Relaxed surfaces of Co5Ir3P4 (P-42m)

Miller indices refer to the conventional cell with roughly a = 5.4 Å, c = 5.3 Å. A slab's termination, or an adsorbate's site, needn't be the most stable one. Unless it was free, the lattice is the bulk crystal's, which may come from another functional.

A (001) slab (10 Co, 6 Ir and 8 P atoms), relaxed in RPBE with the first 14 atoms held:
24
Lattice="5.3922 0 0 0 5.3922 0 0 0 23.5932" pbc="T T F"
P 1.348 1.348 6.049
P 4.042 4.042 6.049
Co 2.694 2.694 7.135
Co 5.391 2.696 7.127
Co 2.696 5.391 7.127
Co 0 0 7.15
P 4.068 1.324 8.421
P 1.324 4.068 8.421
Co 0 0 9.838
Ir 2.696 0 9.838
Ir 0 2.696 9.838
Ir 2.696 2.696 9.838
P 1.324 1.324 11.255
P 4.068 4.068 11.255
Co 0.007 0.007 12.488
Co 2.688 2.688 12.517
Co 5.389 2.701 12.506
Co 2.701 5.389 12.506
P 4.072 1.336 13.757
P 1.336 4.072 13.757
Co 0.325 0.325 14.99
Ir 2.328 2.328 15.08
Ir 5.054 3.041 15.066
Ir 3.041 5.054 15.066

A (001) slab with N added as an adsorbate (10 Co, 6 Ir, 1 N and 8 P atoms), relaxed in RPBE with the first 14 atoms held:
25
Lattice="5.3922 0 0 0 5.3922 0 0 0 23.5932" pbc="T T F"
P 1.348 1.348 6.049
P 4.042 4.042 6.049
Co 2.694 2.694 7.135
Co 5.391 2.696 7.127
Co 2.696 5.391 7.127
Co 0 0 7.15
P 4.068 1.324 8.421
P 1.324 4.068 8.421
Co 0 0 9.838
Ir 2.696 0 9.838
Ir 0 2.696 9.838
Ir 2.696 2.696 9.838
P 1.324 1.324 11.255
P 4.068 4.068 11.255
Co 0.011 0.011 12.511
Co 2.685 2.685 12.502
Co 5.388 2.71 12.511
Co 2.71 5.388 12.511
P 4.055 1.359 13.738
P 1.359 4.055 13.738
Co 0.198 0.198 15.142
Ir 2.289 2.289 15.083
Ir 5.123 2.944 15.13
Ir 2.944 5.123 15.13
N 4.468 4.468 16.103

A (001) slab with N added as an adsorbate (10 Co, 6 Ir, 1 N and 8 P atoms), relaxed in RPBE with the first 14 atoms held:
25
Lattice="5.3922 0 0 0 5.3922 0 0 0 23.5932" pbc="T T F"
P 1.348 1.348 6.049
P 4.042 4.042 6.049
Co 2.694 2.694 7.135
Co 5.391 2.696 7.127
Co 2.696 5.391 7.127
Co 0 0 7.15
P 4.068 1.324 8.421
P 1.324 4.068 8.421
Co 0 0 9.838
Ir 2.696 0 9.838
Ir 0 2.696 9.838
Ir 2.696 2.696 9.838
P 1.324 1.324 11.255
P 4.068 4.068 11.255
Co 0.008 0.008 12.469
Co 2.678 2.678 12.545
Co 5.374 2.696 12.512
Co 2.696 5.374 12.512
P 4.084 1.295 13.736
P 1.295 4.084 13.736
Co 0.441 0.441 14.985
Ir 5.128 2.958 15.135
Ir 2.958 5.128 15.135
Ir 2.4 2.4 15.196
N 3.641 3.641 16.193

A (001) slab with O added as an adsorbate (10 Co, 6 Ir, 1 O and 8 P atoms), relaxed in RPBE with the first 16 atoms held:
25
Lattice="5.3922 0 0 0 5.3922 0 0 0 23.5932" pbc="T T F"
Ir 2.328 2.328 6.013
Ir 5.053 3.039 6.024
Ir 3.039 5.053 6.024
Co 0.324 0.324 6.092
P 4.071 1.338 7.333
P 1.338 4.071 7.333
Co 0 0 8.583
Co 2.696 0 8.583
Co 0 2.696 8.583
Co 2.696 2.696 8.583
P 1.324 1.324 9.838
P 4.068 4.068 9.838
Co 0 0 11.255
Ir 2.696 0 11.255
Ir 0 2.696 11.255
Ir 2.696 2.696 11.255
P 4.07 1.321 12.678
P 1.322 4.07 12.678
Co 2.71 2.708 13.946
Co 5.382 5.381 13.93
Co 5.38 2.708 13.953
Co 2.709 5.378 13.953
P 1.352 1.35 14.95
P 4.044 4.041 15.175
O 4.05 4.04 16.677

A (001) slab with O added as an adsorbate (10 Co, 6 Ir, 1 O and 8 P atoms), relaxed in RPBE with the first 14 atoms held:
25
Lattice="5.3922 0 0 0 5.3922 0 0 0 23.5932" pbc="T T F"
P 1.348 1.348 6.049
P 4.042 4.042 6.049
Co 2.694 2.694 7.135
Co 5.391 2.696 7.127
Co 2.696 5.391 7.127
Co 0 0 7.15
P 4.068 1.324 8.421
P 1.324 4.068 8.421
Co 0 0 9.838
Ir 2.696 0 9.838
Ir 0 2.696 9.838
Ir 2.696 2.696 9.838
P 1.324 1.324 11.255
P 4.068 4.068 11.255
Co 0.004 0.011 12.489
Co 2.677 2.692 12.525
Co 5.376 2.712 12.535
Co 2.706 5.388 12.485
P 4.043 1.324 13.739
P 1.359 4.088 13.735
Co 0.313 0.229 15.036
Ir 3.156 4.947 15.021
Ir 2.435 2.339 15.152
Ir 5.098 3.038 15.159
O 0.839 1.634 16.168
